Relaxed surfaces of Cu3Sn (Pmmn)

Miller indices refer to the conventional cell with roughly a = 4.3 Å, b = 5.4 Å, c = 4.8 Å. A slab's termination, or an adsorbate's site, needn't be the most stable one. Unless it was free, the lattice is the bulk crystal's, which may come from another functional.

A (001) slab with S added as an adsorbate (Cu24SSn8), relaxed in RPBE with the first 16 atoms held:
33
Lattice="4.3714 5.601 0 -4.3714 5.601 0 0 0 22.6309" pbc="T T F"
Sn 1.093 1.4 5.849
Sn 1.093 7.001 5.849
Cu -3.279 4.201 6.344
Cu 1.093 4.201 6.344
Cu -1.093 2.784 6.833
Cu -1.093 5.618 6.833
Cu 3.279 5.618 6.833
Cu -1.093 8.385 6.833
Cu 1.093 2.72 8.415
Cu -3.279 5.681 8.415
Cu 1.093 5.681 8.415
Cu 1.093 8.321 8.415
Cu -1.093 1.4 9.11
Cu -1.093 7.001 9.11
Sn -1.093 4.201 9.215
Sn 3.279 4.201 9.215
Sn 1.093 1.4 10.881
Sn 1.093 7.001 10.889
Cu -3.279 4.207 11.056
Cu 1.093 4.194 11.056
Cu -1.11 2.861 11.738
Cu -1.076 5.54 11.738
Cu 3.261 5.54 11.738
Cu -1.076 8.462 11.738
Cu 1.093 2.923 13.237
Cu -3.279 5.479 13.237
Cu 1.093 5.669 13.364
Cu 1.093 8.333 13.364
Cu -1.044 1.4 13.913
Cu -1.141 7.001 13.913
Sn -1.093 4.201 14.312
Sn 3.279 4.201 14.312
S 1.093 1.4 14.983
